Relaxed point defects in Ir4Ge5 (P-4c2)

Each is one defect in a periodic cell, named by the atoms that it adds and removes. Nearby atoms may have rearranged, and its site needn't be the most stable one. Unless it was free, the lattice is the bulk crystal's, which may come from another functional.

Ir in place of one Ge atom (Ge79Ir65, charge -4, atomic moments summing to 1 μB), relaxed in r2SCAN:
144
Lattice="11.287 0 0 0 11.287 0 0 0 18.3652" pbc="T T T"
Ir 5.647 11.285 0.142
Ge 1.823 1.051 1.046
Ge 7.62 1.14 0.981
Ir 5.636 2.83 0.992
Ge 3.714 4.545 1.006
Ge 7.571 6.804 0.989
Ir 5.642 8.469 1.005
Ge 3.665 10.144 0.979
Ir 11.281 2.837 1.071
Ge 9.453 4.625 1.056
Ge 1.832 6.668 1.065
Ir -0.001 8.475 1.05
Ge 9.459 10.293 1.066
Ir 2.883 2.797 2.432
Ir 8.399 2.878 2.425
Ir 2.814 8.444 2.493
Ir 8.469 8.519 2.486
Ge 4.826 1.196 2.557
Ge 6.443 4.426 2.6
Ge 6.488 10.1 2.569
Ge 4.805 6.931 2.651
Ge 10.467 7.055 2.818
Ge 0.81 9.886 2.839
Ge 10.437 1.68 3.079
Ge 0.835 4.027 3.069
Ir 8.51 0.041 3.213
Ir 2.781 5.64 3.189
Ir 8.451 5.713 3.181
Ir 2.806 11.256 3.194
Ge 3.867 3.852 4.547
Ir 5.643 0.008 4.557
Ir 11.282 0.005 4.629
Ge 1.999 1.735 4.623
Ge 7.444 1.842 4.557
Ir 0.009 5.713 4.637
Ir 5.658 5.677 4.571
Ge 1.844 7.426 4.639
Ge 7.476 7.499 4.587
Ge 3.842 9.463 4.578
Ge 9.455 9.535 4.615
Ge 9.247 4.011 4.657
Ir 11.264 2.872 5.264
Ir 5.655 2.813 5.945
Ir 0.015 8.527 5.931
Ir 5.66 8.471 5.971
Ge 4.244 0.839 6.421
Ge 4.266 6.476 6.423
Ge 7.008 10.479 6.415
Ge 10.122 1.015 6.607
Ir 2.887 2.906 6.597
Ge 6.856 4.844 6.572
Ir 8.438 2.848 6.669
Ge 1.089 4.615 6.691
Ge 10.16 6.497 6.678
Ir 2.836 8.482 6.671
Ir 8.485 8.475 6.679
Ge 1.171 10.577 6.686
Ir 0.773 1.88 7.792
Ir 8.479 0.008 8.147
Ge 6.709 1.855 8.119
Ge 4.565 3.751 8.125
Ir 2.822 5.598 8.148
Ge 4.605 9.384 8.138
Ge 10.21 3.475 8.226
Ir 8.46 5.633 8.172
Ge 6.787 7.538 8.164
Ge 1.182 7.606 8.206
Ge 10.184 9.37 8.201
Ir 2.91 11.172 8.193
Ir 11.269 5.59 8.911
Ir 5.666 5.629 9.244
Ir 0.022 11.202 9.374
Ir 5.656 11.276 9.366
Ge 3.623 1.308 9.985
Ge 9.359 1.114 10.206
Ir 5.655 2.821 10.172
Ge 7.613 4.5 10.186
Ge 1.827 4.553 10.222
Ge 3.696 6.744 10.162
Ge 9.45 6.652 10.235
Ir 5.658 8.432 10.185
Ir 11.281 8.383 10.224
Ge 7.634 10.105 10.155
Ge 2.014 10.157 10.24
Ir 11.282 2.838 10.345
Ge 6.464 1.157 11.715
Ir 2.83 2.819 11.673
Ir 8.424 2.799 11.701
Ir 2.859 8.428 11.7
Ir 8.486 8.424 11.675
Ge 4.822 10.121 11.693
Ge 0.873 1.193 11.819
Ge 4.819 4.413 11.776
Ge 6.489 6.86 11.797
Ge 10.471 10.075 11.757
Ge 0.829 7.034 12.026
Ge 10.469 4.146 12.123
Ir 2.797 5.622 12.39
Ir 8.505 5.622 12.403
Ir 8.464 11.262 12.446
Ir 2.846 11.247 12.49
Ge 3.854 1.834 13.734
Ge 7.443 9.432 13.735
Ir 5.652 11.274 13.737
Ge 9.461 1.771 13.792
Ge 1.858 3.832 13.797
Ge 7.441 3.818 13.767
Ir 0 5.643 13.828
Ir 5.648 5.632 13.764
Ge 3.848 7.436 13.769
Ge 9.449 7.441 13.789
Ge 1.812 9.46 13.778
Ir 0 11.27 13.774
Ir 5.642 2.799 15.148
Ir 11.286 2.83 15.062
Ir 5.642 8.48 15.145
Ir 11.283 8.451 15.082
Ge 4.233 10.461 15.532
Ge 7.003 0.813 15.583
Ge 4.377 4.81 15.708
Ge 6.92 6.472 15.691
Ge 1.187 0.835 15.763
Ge 10.102 4.807 15.816
Ge 1.182 6.469 15.813
Ge 10.088 10.448 15.762
Ir 2.831 2.803 15.866
Ir 8.464 2.836 15.861
Ir 2.825 8.432 15.861
Ir 8.45 8.48 15.859
Ir 8.454 0.002 17.319
Ge 4.566 1.866 17.326
Ge 6.753 3.723 17.344
Ir 2.833 5.649 17.348
Ir 8.453 5.654 17.346
Ge 4.543 7.568 17.341
Ge 6.716 9.422 17.317
Ir 2.836 11.285 17.315
Ge 10.142 1.996 17.39
Ge 1.188 3.659 17.42
Ge 10.116 7.638 17.388
Ge 1.144 9.302 17.366
Ir 0.003 0.003 18.137
Ir 11.284 5.653 18.148
Ir 5.645 5.648 18.36

Ge in place of one Ir atom (Ge81Ir63, charge +1), relaxed in r2SCAN:
144
Lattice="11.287 0 0 0 11.287 0 0 0 18.3652" pbc="T T T"
Ge 1.878 1.041 1.004
Ge 7.497 1.058 1.027
Ir 0.004 2.819 1.016
Ir 5.647 2.822 1.019
Ge 3.796 4.594 1.021
Ge 9.423 4.594 1.015
Ge 1.874 6.703 0.996
Ge 7.487 6.685 1.004
Ir 0 8.468 0.985
Ir 5.646 8.462 1.015
Ge 3.817 10.236 0.988
Ge 9.419 10.229 1.001
Ir 2.792 2.817 2.437
Ir 2.834 8.462 2.422
Ir 8.462 8.465 2.429
Ir 8.518 2.822 2.466
Ge 10.475 1.33 2.733
Ge 0.821 4.297 2.742
Ge 4.824 7.074 2.82
Ge 10.459 7.063 2.764
Ge 0.837 9.867 2.776
Ge 6.47 9.853 2.819
Ge 4.829 1.494 2.879
Ge 6.481 4.166 2.863
Ir 2.823 5.653 3.145
Ir 8.438 5.663 3.128
Ir 2.88 11.251 3.107
Ir 8.462 11.279 3.15
Ge 2.009 1.629 4.595
Ge 7.541 1.759 4.598
Ge 3.75 3.889 4.579
Ir 5.633 5.645 4.583
Ir 0.01 5.705 4.564
Ge 7.509 7.408 4.59
Ge 1.854 7.456 4.566
Ge 3.787 9.516 4.588
Ge 9.431 9.483 4.577
Ir 11.275 11.232 4.574
Ir 5.661 11.282 4.583
Ge 9.336 3.993 4.65
Ge 0.07 2.756 5.637
Ir 5.624 2.816 5.75
Ir -0.001 8.466 5.844
Ir 5.644 8.46 5.806
Ge 4.542 0.84 6.641
Ge 10.068 0.846 6.599
Ir 2.827 2.819 6.646
Ge 1.23 4.841 6.561
Ge 6.738 4.791 6.634
Ge 4.457 6.503 6.594
Ge 10.142 6.47 6.619
Ir 2.821 8.477 6.644
Ir 8.463 8.452 6.647
Ge 6.831 10.423 6.591
Ge 1.141 10.457 6.619
Ir 8.413 2.835 6.667
Ir 2.824 5.656 8.149
Ir 8.444 5.652 8.14
Ir 2.829 11.273 8.139
Ge 6.82 1.978 8.233
Ge 4.46 3.657 8.205
Ge 1.164 7.625 8.185
Ge 6.831 7.637 8.205
Ge 4.46 9.285 8.196
Ge 10.113 9.307 8.188
Ir 8.452 11.267 8.157
Ge 1.416 2 8.429
Ge 9.864 3.634 8.414
Ir 11.284 0.056 8.881
Ir 5.634 5.649 8.931
Ir 11.277 5.579 8.857
Ir 5.636 11.276 8.934
Ge 3.817 1.009 10.231
Ge 9.435 1.008 10.216
Ir 5.628 2.818 10.226
Ir 11.278 2.822 10.222
Ge 1.835 4.638 10.215
Ge 7.455 4.631 10.231
Ge 3.79 6.69 10.208
Ge 9.458 6.677 10.194
Ir 5.637 8.461 10.212
Ir 11.28 8.459 10.215
Ge 1.824 10.245 10.194
Ge 7.485 10.233 10.208
Ir 2.817 2.822 11.609
Ir 8.466 2.822 11.61
Ir 2.815 8.47 11.624
Ir 8.475 8.459 11.627
Ge 6.471 1.461 12.048
Ge 4.806 4.199 12.038
Ge 6.47 7.107 12.046
Ge 4.812 9.834 12.037
Ge 10.458 9.846 12.025
Ge 0.826 1.469 12.064
Ge 10.454 4.182 12.063
Ge 0.821 7.113 12.056
Ir 2.81 0.002 12.321
Ir 2.809 5.645 12.327
Ir 8.467 5.641 12.319
Ir 8.461 11.283 12.328
Ge 3.763 1.745 13.781
Ge 9.402 1.747 13.783
Ge 1.882 3.887 13.78
Ge 7.522 3.892 13.779
Ir 0.003 5.643 13.778
Ir 5.644 5.643 13.769
Ge 3.766 7.397 13.777
Ge 9.412 7.395 13.778
Ge 1.874 9.531 13.779
Ge 7.521 9.526 13.778
Ir 0.001 11.283 13.773
Ir 5.65 11.283 13.768
Ir 5.643 2.819 14.962
Ir 11.286 2.819 14.976
Ir 0.001 8.46 14.991
Ir 5.644 8.46 14.968
Ge 1.163 0.847 15.793
Ge 6.8 0.855 15.799
Ir 2.821 2.818 15.821
Ir 8.467 2.823 15.821
Ge 4.489 4.786 15.793
Ge 10.123 4.792 15.792
Ge 1.177 6.488 15.788
Ge 6.803 6.492 15.794
Ir 2.824 8.466 15.818
Ir 8.466 8.46 15.818
Ge 4.491 10.432 15.787
Ge 10.111 10.436 15.782
Ir 8.473 0.008 17.322
Ir 2.824 5.635 17.317
Ir 8.467 5.637 17.319
Ir 2.83 11.285 17.309
Ge 4.456 1.984 17.382
Ge 10.112 1.979 17.371
Ge 1.184 3.664 17.375
Ge 6.836 3.657 17.383
Ge 4.462 7.622 17.371
Ge 10.114 7.614 17.357
Ge 1.182 9.313 17.36
Ge 6.841 9.303 17.38
Ir 0.005 0.002 18.145
Ir 5.659 0.005 18.096
Ir 0.004 5.64 18.147
Ir 5.642 5.638 18.106

Ge in place of one Ir atom (Ge81Ir63, charge +3), relaxed in r2SCAN:
144
Lattice="11.287 0 0 0 11.287 0 0 0 18.3652" pbc="T T T"
Ge 1.868 1.044 1.012
Ge 7.521 1.066 1.039
Ir 5.643 2.829 0.982
Ir 11.285 2.841 0.98
Ge 3.78 4.595 1.023
Ge 9.421 4.597 0.994
Ge 1.88 6.7 0.997
Ge 7.499 6.709 0.982
Ir 5.659 8.473 1.034
Ir 11.284 8.481 0.988
Ge 3.812 10.236 0.997
Ge 9.414 10.245 1.008
Ir 2.82 8.471 2.407
Ir 8.486 8.476 2.398
Ir 2.789 2.818 2.467
Ir 8.505 2.834 2.475
Ge 4.808 1.37 2.715
Ge 10.483 1.368 2.696
Ge 6.457 4.331 2.684
Ge 10.474 6.999 2.7
Ge 0.815 4.257 2.767
Ge 0.823 9.811 2.85
Ge 4.813 7.142 2.89
Ge 6.483 9.745 2.956
Ir 2.821 5.641 3.144
Ir 8.464 5.653 3.132
Ir 2.825 11.277 3.133
Ir 8.484 0.018 3.274
Ge 7.319 1.951 4.445
Ge 9.458 9.365 4.512
Ir 5.647 0.024 4.561
Ir 0.044 0.068 4.552
Ge 1.938 1.697 4.628
Ge 3.751 3.866 4.591
Ir 5.626 5.63 4.57
Ir 11.264 5.641 4.553
Ge 1.868 7.401 4.581
Ge 7.551 7.35 4.624
Ge 3.734 9.54 4.599
Ge 9.414 3.988 4.683
Ir 5.651 8.462 5.668
Ge 9.255 0.652 5.789
Ir 0.024 8.479 5.787
Ir 5.569 2.841 5.85
Ge 1.162 4.709 6.515
Ge 4.487 0.823 6.595
Ir 8.417 2.866 6.631
Ge 6.779 4.819 6.593
Ge 4.486 6.536 6.608
Ge 10.181 6.489 6.626
Ir 2.822 8.47 6.638
Ge 6.73 10.382 6.648
Ir 2.738 2.816 6.71
Ir 8.494 8.459 6.651
Ge 1.092 10.465 6.662
Ge 0.112 1.867 6.865
Ir 8.503 11.285 8.042
Ir 2.8 5.644 8.101
Ir 8.458 5.645 8.121
Ir 2.859 11.266 8.138
Ge 6.814 1.995 8.196
Ge 4.498 3.676 8.158
Ge 1.18 7.619 8.188
Ge 6.89 7.645 8.231
Ge 10.156 9.4 8.181
Ge 4.361 9.281 8.281
Ge 9.892 3.6 8.399
Ir 0.089 0.181 8.811
Ir 11.27 5.57 8.8
Ir 5.632 5.673 8.915
Ir 5.692 11.255 8.892
Ge 1.913 2.098 8.969
Ge 9.476 1.018 10.156
Ir 5.638 2.82 10.216
Ge 7.471 4.632 10.199
Ge 1.787 4.749 10.231
Ge 3.784 6.702 10.169
Ge 9.488 6.67 10.184
Ir 0.005 8.455 10.208
Ir 5.651 8.477 10.198
Ge 1.784 10.276 10.21
Ge 7.526 10.26 10.172
Ge 3.961 0.898 10.319
Ir 11.278 2.834 10.289
Ir 2.811 2.822 11.469
Ir 8.47 2.824 11.574
Ir 2.823 8.474 11.608
Ir 8.481 8.469 11.597
Ge 4.797 4.221 11.993
Ge 6.483 7.084 11.997
Ge 10.474 9.842 12.025
Ge 6.49 1.498 12.081
Ge 10.453 4.15 12.135
Ge 0.814 7.192 12.128
Ge 4.826 9.781 12.094
Ge 0.825 1.609 12.242
Ir 2.802 0.002 12.314
Ir 8.48 0 12.288
Ir 2.811 5.658 12.307
Ir 8.479 5.65 12.299
Ir 5.64 5.65 13.748
Ir 5.658 0.003 13.774
Ge 3.756 1.738 13.76
Ge 9.366 1.724 13.772
Ge 1.934 3.948 13.788
Ge 7.523 3.907 13.753
Ir 0.012 5.656 13.796
Ge 3.773 7.403 13.773
Ge 9.399 7.397 13.769
Ge 1.889 9.549 13.791
Ge 7.536 9.536 13.754
Ir 0.007 11.27 13.791
Ir 0.008 2.816 14.851
Ir 5.644 2.82 14.936
Ir 0.001 8.463 14.959
Ir 5.652 8.478 14.969
Ge 1.141 0.873 15.815
Ge 6.802 0.858 15.8
Ir 2.823 2.826 15.796
Ir 8.472 2.832 15.794
Ge 4.501 4.796 15.784
Ge 10.145 4.774 15.793
Ge 1.173 6.506 15.804
Ge 6.813 6.498 15.771
Ir 2.832 8.47 15.822
Ir 8.464 8.472 15.811
Ge 4.484 10.444 15.786
Ge 10.109 10.432 15.788
Ir 2.829 0.011 17.315
Ir 8.472 0.018 17.332
Ge 4.464 1.984 17.35
Ge 6.831 3.666 17.347
Ir 2.835 5.643 17.315
Ir 8.472 5.642 17.306
Ge 10.111 7.627 17.348
Ge 10.088 1.992 17.364
Ge 1.231 3.673 17.389
Ge 4.477 7.631 17.381
Ge 1.196 9.324 17.372
Ge 6.828 9.318 17.375
Ir -0.001 0.02 18.136
Ir 5.662 0.022 18.133
Ir 0.009 5.649 18.128
Ir 5.646 5.635 18.121

Ge in place of one Ir atom (Ge81Ir63, charge -1), relaxed in r2SCAN:
144
Lattice="11.287 0 0 0 11.287 0 0 0 18.3652" pbc="T T T"
Ir 11.279 5.645 0.008
Ir 11.282 8.464 0.934
Ge 1.916 1.09 1.001
Ir 11.283 2.816 1.017
Ge 9.343 4.531 0.996
Ge 7.465 6.665 1.021
Ge 1.938 6.757 0.98
Ir 5.641 8.462 1.024
Ge 9.37 10.174 0.984
Ge 3.82 10.26 1.019
Ge 7.485 1.046 1.056
Ir 5.639 2.817 1.066
Ge 3.8 4.589 1.053
Ir 8.457 8.444 2.444
Ir 2.838 8.481 2.443
Ir 2.738 2.829 2.489
Ir 8.546 2.802 2.496
Ge 10.436 6.885 2.532
Ge 0.789 4.41 2.648
Ge 0.846 9.984 2.581
Ge 10.5 1.247 2.675
Ge 4.828 7.055 2.819
Ge 6.465 9.868 2.816
Ge 4.803 1.582 3.007
Ge 6.48 4.043 3.017
Ir 2.889 11.27 3.145
Ir 2.834 5.667 3.172
Ir 8.388 5.653 3.154
Ir 8.458 11.257 3.169
Ir 11.276 5.785 4.516
Ge 1.806 7.509 4.533
Ge 9.482 9.412 4.533
Ir 0.014 11.142 4.524
Ge 1.836 1.68 4.593
Ge 7.609 1.724 4.64
Ge 3.678 3.907 4.629
Ge 9.454 3.954 4.6
Ir 5.63 5.649 4.613
Ge 7.483 7.423 4.586
Ge 3.805 9.504 4.587
Ir 5.656 11.276 4.611
Ir 5.639 2.818 5.625
Ir 5.642 8.461 5.841
Ge 0.012 2.821 6.046
Ir -0.001 8.464 5.958
Ge 9.958 6.474 6.442
Ge 1.332 10.452 6.445
Ge 10.073 0.771 6.527
Ge 1.229 4.883 6.504
Ge 4.548 0.884 6.649
Ir 2.842 2.769 6.648
Ge 6.741 4.752 6.642
Ge 4.464 6.487 6.618
Ge 6.831 10.437 6.607
Ir 8.434 2.872 6.658
Ir 2.829 8.447 6.652
Ir 8.455 8.477 6.656
Ir 8.449 5.653 8.132
Ge 1.098 7.549 8.135
Ge 10.191 9.378 8.132
Ir 2.834 11.271 8.137
Ge 1.194 1.848 8.229
Ge 4.425 3.635 8.239
Ge 10.11 3.798 8.211
Ir 2.811 5.646 8.157
Ge 6.805 7.642 8.201
Ge 4.486 9.284 8.19
Ir 8.47 11.277 8.158
Ge 6.867 2.001 8.255
Ir 5.643 0.011 8.925
Ir 5.633 5.631 8.924
Ir 0.014 5.662 9.308
Ir 11.269 11.271 9.294
Ir 11.285 2.823 10.144
Ge 3.809 1.014 10.236
Ge 9.323 1.129 10.176
Ir 5.634 2.817 10.24
Ge 1.964 4.509 10.172
Ge 7.47 4.623 10.232
Ge 3.802 6.674 10.225
Ge 9.319 6.792 10.151
Ir 5.636 8.461 10.233
Ir 11.285 8.467 10.172
Ge 1.958 10.136 10.152
Ge 7.479 10.252 10.223
Ir 8.476 8.492 11.65
Ir 2.801 2.788 11.654
Ir 8.483 2.853 11.653
Ge 10.457 4.437 11.749
Ir 2.809 8.436 11.65
Ge 0.821 1.208 11.754
Ge 0.825 6.849 11.75
Ge 10.458 10.07 11.768
Ge 6.472 1.477 12.079
Ge 4.808 4.164 12.081
Ge 6.469 7.119 12.078
Ge 4.812 9.821 12.066
Ir 8.432 0.022 12.375
Ir 2.848 5.619 12.378
Ir 8.428 5.658 12.371
Ir 2.849 11.269 12.37
Ir 0.002 0.003 13.74
Ge 9.482 1.816 13.747
Ge 1.798 3.816 13.742
Ir -0.001 5.64 13.733
Ge 9.481 7.458 13.731
Ge 1.801 9.47 13.733
Ir 5.647 -0.001 13.795
Ge 3.75 1.748 13.811
Ge 7.522 3.884 13.8
Ir 5.639 5.641 13.796
Ge 3.763 7.402 13.789
Ge 7.527 9.531 13.797
Ir 5.639 2.817 14.986
Ir 5.642 8.464 14.983
Ir 11.283 2.826 15.113
Ir 11.286 8.456 15.095
Ge 1.226 0.82 15.723
Ge 10.015 4.821 15.676
Ge 1.279 6.46 15.665
Ge 10.043 10.462 15.707
Ge 6.812 0.853 15.804
Ir 2.811 2.827 15.849
Ir 8.464 2.813 15.845
Ge 4.469 4.782 15.8
Ge 6.805 6.494 15.8
Ir 2.82 8.475 15.825
Ir 8.469 8.452 15.827
Ge 4.478 10.434 15.797
Ir 2.822 0.002 17.323
Ir 8.476 0.007 17.331
Ge 1.104 3.723 17.344
Ir 2.805 5.629 17.326
Ir 8.464 5.631 17.321
Ge 10.171 7.545 17.303
Ge 1.127 9.355 17.312
Ge 10.162 1.937 17.35
Ge 4.455 1.989 17.405
Ge 6.813 3.643 17.398
Ge 4.462 7.629 17.372
Ge 6.836 9.299 17.382
Ir 5.657 0.003 18.111
Ir 5.628 5.635 18.107
Ir 0.004 11.282 18.297

Ge in place of one Ir atom (Ge81Ir63, charge -3), loosely relaxed in r2SCAN:
144
Lattice="11.287 0 0 0 11.287 0 0 0 18.3652" pbc="T T T"
Ir 11.281 5.618 0.069
Ir 11.281 8.44 0.946
Ge 1.891 1.054 0.994
Ir 11.283 2.784 1.01
Ge 9.325 4.515 0.999
Ge 7.453 6.632 1.037
Ge 1.954 6.743 0.984
Ir 5.64 8.44 1.026
Ge 3.83 10.239 1.006
Ge 9.387 10.164 0.99
Ge 7.481 1.022 1.056
Ir 5.643 2.8 1.067
Ge 3.814 4.576 1.066
Ir 8.462 8.413 2.441
Ir 2.847 8.456 2.444
Ir 2.732 2.802 2.465
Ir 8.554 2.777 2.483
Ge 0.799 4.434 2.576
Ge 10.435 6.865 2.564
Ge 0.845 9.932 2.617
Ge 10.505 1.269 2.731
Ge 4.833 7.046 2.846
Ge 6.469 9.824 2.828
Ge 4.807 1.565 3.02
Ge 6.479 3.944 3.101
Ir 2.894 11.242 3.1
Ir 2.841 5.641 3.199
Ir 8.384 5.62 3.162
Ir 8.465 11.227 3.151
Ir 0.015 5.722 4.517
Ge 1.808 7.515 4.542
Ge 9.458 9.402 4.547
Ir 11.284 11.107 4.52
Ge 1.79 1.624 4.555
Ge 3.672 3.833 4.613
Ge 9.449 3.925 4.619
Ir 5.627 5.628 4.619
Ge 7.487 7.38 4.599
Ge 3.802 9.513 4.604
Ir 5.675 11.237 4.605
Ge 7.665 1.66 4.666
Ir 5.663 2.781 5.519
Ir 5.657 8.455 5.832
Ir 11.282 8.45 5.961
Ge 0.139 2.956 6.076
Ge 1.639 4.916 6.337
Ge 9.986 6.44 6.449
Ge 1.312 10.459 6.453
Ge 10.17 0.86 6.571
Ir 2.862 2.591 6.602
Ge 4.469 6.491 6.625
Ge 6.856 10.423 6.609
Ge 4.596 0.851 6.653
Ir 8.427 2.855 6.66
Ge 6.691 4.697 6.676
Ir 2.829 8.491 6.653
Ir 8.46 8.453 6.653
Ir 8.473 0.037 8.148
Ir 8.446 5.641 8.123
Ge 1.042 7.582 8.136
Ge 10.154 9.398 8.137
Ir 2.835 11.243 8.146
Ge 6.793 2.036 8.211
Ge 10.172 3.829 8.153
Ir 2.801 5.872 8.229
Ge 6.787 7.624 8.192
Ge 4.477 9.279 8.211
Ge 1.232 1.857 8.256
Ge 4.12 3.698 8.348
Ir 5.648 0.013 8.932
Ir 5.63 5.583 8.892
Ir 11.25 0.003 9.297
Ir 11.267 5.699 9.401
Ge 9.315 1.192 10.149
Ir 0.001 2.849 10.141
Ge 9.264 6.817 10.14
Ge 1.938 10.132 10.15
Ge 3.788 1.014 10.224
Ir 5.584 2.842 10.219
Ge 1.967 4.577 10.174
Ge 7.461 4.618 10.216
Ir 5.646 8.48 10.246
Ir 11.252 8.504 10.182
Ge 7.507 10.276 10.203
Ge 3.832 6.731 10.267
Ir 2.796 2.815 11.641
Ir 8.47 8.517 11.648
Ir 8.473 2.872 11.659
Ge 10.439 4.502 11.703
Ge 0.818 6.866 11.738
Ir 2.797 8.471 11.7
Ge 0.811 1.238 11.752
Ge 10.448 10.118 11.757
Ge 6.458 1.474 12.026
Ge 4.806 9.877 12.031
Ge 4.801 4.209 12.051
Ge 6.464 7.172 12.124
Ir 2.834 0.01 12.369
Ir 8.426 0.047 12.376
Ir 2.846 5.645 12.4
Ir 8.398 5.669 12.382
Ir -0.001 0.02 13.743
Ge 9.483 1.832 13.741
Ge 1.79 3.819 13.731
Ir 11.283 5.649 13.729
Ge 9.482 7.471 13.719
Ge 1.784 9.493 13.747
Ir 5.648 0.014 13.785
Ge 3.753 1.77 13.799
Ge 7.498 3.875 13.789
Ir 5.635 5.646 13.802
Ge 3.769 7.426 13.795
Ge 7.536 9.556 13.807
Ir 5.636 2.815 14.999
Ir 5.652 8.466 14.983
Ir 11.283 2.84 15.115
Ir -0.001 8.441 15.108
Ge 9.97 4.824 15.624
Ge 1.316 6.455 15.63
Ge 1.213 0.827 15.737
Ge 10.078 10.46 15.734
Ge 6.815 0.849 15.8
Ir 2.809 2.829 15.849
Ir 8.459 2.812 15.843
Ge 4.469 4.781 15.802
Ge 6.811 6.495 15.801
Ir 2.824 8.482 15.831
Ir 8.476 8.451 15.829
Ge 4.488 10.438 15.787
Ge 1.088 3.726 17.333
Ir 2.801 5.62 17.326
Ir 8.467 5.62 17.318
Ge 10.178 7.511 17.306
Ge 1.129 9.324 17.323
Ir 2.822 11.272 17.315
Ir 8.472 11.28 17.329
Ge 10.146 1.941 17.353
Ge 4.44 1.981 17.415
Ge 6.801 3.628 17.397
Ge 4.466 7.621 17.37
Ge 6.848 9.284 17.394
Ir 5.626 5.625 18.103
Ir 5.656 11.277 18.089
Ir 11.283 11.263 18.231

Ge in place of one Ir atom (Ge81Ir63, charge -2, atomic moments summing to 0.9 μB), relaxed in r2SCAN:
144
Lattice="11.287 0 0 0 11.287 0 0 0 18.3652" pbc="T T T"
Ir 11.279 5.644 0.001
Ir 11.283 8.464 0.933
Ge 1.915 1.088 1.001
Ir 11.285 2.815 1.016
Ge 9.345 4.534 0.997
Ge 7.462 6.663 1.023
Ge 1.936 6.755 0.981
Ir 5.64 8.462 1.023
Ge 9.373 10.177 0.986
Ge 3.823 10.263 1.021
Ge 7.484 1.047 1.057
Ir 5.639 2.817 1.063
Ge 3.802 4.589 1.053
Ir 8.456 8.443 2.44
Ir 2.839 8.482 2.44
Ir 2.735 2.831 2.483
Ir 8.55 2.802 2.491
Ge 10.436 6.892 2.538
Ge 0.848 9.981 2.585
Ge 10.504 1.252 2.684
Ge 0.788 4.409 2.651
Ge 4.829 7.054 2.819
Ge 6.464 9.868 2.818
Ge 4.802 1.592 3.016
Ge 6.481 4.038 3.021
Ir 8.387 5.651 3.149
Ir 2.891 11.271 3.141
Ir 2.832 5.669 3.164
Ir 8.462 11.255 3.161
Ir 11.274 5.788 4.512
Ge 1.808 7.509 4.535
Ge 9.48 9.411 4.535
Ir 0.015 11.138 4.521
Ge 1.83 1.681 4.589
Ge 7.615 1.717 4.642
Ge 3.673 3.915 4.632
Ge 9.46 3.954 4.597
Ir 5.633 5.652 4.611
Ge 7.486 7.418 4.589
Ge 3.802 9.509 4.59
Ir 5.654 11.273 4.609
Ir 5.64 2.816 5.611
Ir 5.643 8.461 5.837
Ge 0.009 2.822 6.045
Ir -0.001 8.463 5.954
Ge 9.955 6.471 6.444
Ge 10.064 0.769 6.53
Ge 1.24 4.884 6.506
Ge 1.331 10.455 6.451
Ge 4.545 0.883 6.649
Ir 2.848 2.759 6.636
Ir 8.429 2.881 6.647
Ge 6.74 4.752 6.644
Ge 4.456 6.486 6.614
Ir 2.829 8.455 6.646
Ge 6.836 10.438 6.607
Ir 8.455 8.47 6.652
Ir 8.45 5.654 8.142
Ge 1.103 7.554 8.135
Ge 10.185 9.372 8.132
Ir 2.832 11.272 8.148
Ge 1.193 1.851 8.219
Ge 4.412 3.636 8.238
Ge 10.107 3.797 8.207
Ir 2.814 5.656 8.173
Ge 6.803 7.645 8.2
Ge 4.483 9.28 8.193
Ir 8.467 11.267 8.174
Ge 6.878 1.999 8.253
Ir 5.641 0.011 8.928
Ir 5.636 5.629 8.927
Ir 0.014 5.664 9.316
Ir 11.267 11.269 9.301
Ir -0.001 2.823 10.146
Ge 3.806 1.017 10.233
Ge 9.32 1.133 10.175
Ir 5.632 2.816 10.239
Ge 1.966 4.503 10.171
Ge 7.474 4.619 10.229
Ge 3.802 6.676 10.226
Ge 9.317 6.796 10.151
Ir 5.636 8.46 10.242
Ir 11.285 8.467 10.175
Ge 1.959 10.132 10.152
Ge 7.478 10.248 10.225
Ge 0.822 1.205 11.75
Ir 2.803 2.787 11.659
Ir 8.482 2.853 11.658
Ge 10.457 4.438 11.746
Ge 0.826 6.843 11.746
Ir 2.809 8.435 11.656
Ir 8.477 8.493 11.656
Ge 10.458 10.077 11.761
Ge 6.471 1.476 12.075
Ge 4.809 4.169 12.073
Ge 6.47 7.115 12.075
Ge 4.812 9.823 12.066
Ir 8.431 0.022 12.379
Ir 2.848 5.618 12.383
Ir 8.429 5.657 12.375
Ir 2.849 11.268 12.373
Ir 0.002 0.003 13.74
Ge 9.483 1.816 13.746
Ge 1.798 3.814 13.742
Ir -0.001 5.639 13.733
Ge 9.483 7.458 13.731
Ge 1.798 9.47 13.732
Ir 5.648 -0.001 13.796
Ge 3.753 1.749 13.81
Ge 7.52 3.882 13.8
Ir 5.639 5.64 13.796
Ge 3.764 7.402 13.79
Ge 7.526 9.53 13.797
Ir 5.639 2.816 14.99
Ir 5.642 8.464 14.986
Ir 11.284 2.826 15.114
Ir 11.285 8.456 15.096
Ge 1.226 0.819 15.724
Ge 10.016 4.821 15.676
Ge 1.28 6.46 15.663
Ge 10.043 10.463 15.705
Ge 6.811 0.852 15.806
Ir 2.811 2.827 15.848
Ir 8.464 2.812 15.845
Ge 4.47 4.782 15.8
Ge 6.806 6.494 15.798
Ir 2.819 8.475 15.824
Ir 8.468 8.452 15.827
Ge 4.478 10.434 15.796
Ir 2.824 0.002 17.322
Ir 8.477 0.007 17.33
Ge 1.105 3.721 17.344
Ir 2.805 5.629 17.323
Ir 8.464 5.632 17.32
Ge 10.17 7.547 17.303
Ge 1.128 9.354 17.312
Ge 10.161 1.938 17.352
Ge 4.454 1.99 17.407
Ge 6.814 3.642 17.4
Ge 4.461 7.629 17.373
Ge 6.836 9.298 17.383
Ir 5.658 0.004 18.107
Ir 5.628 5.635 18.103
Ir 0.005 11.28 18.291
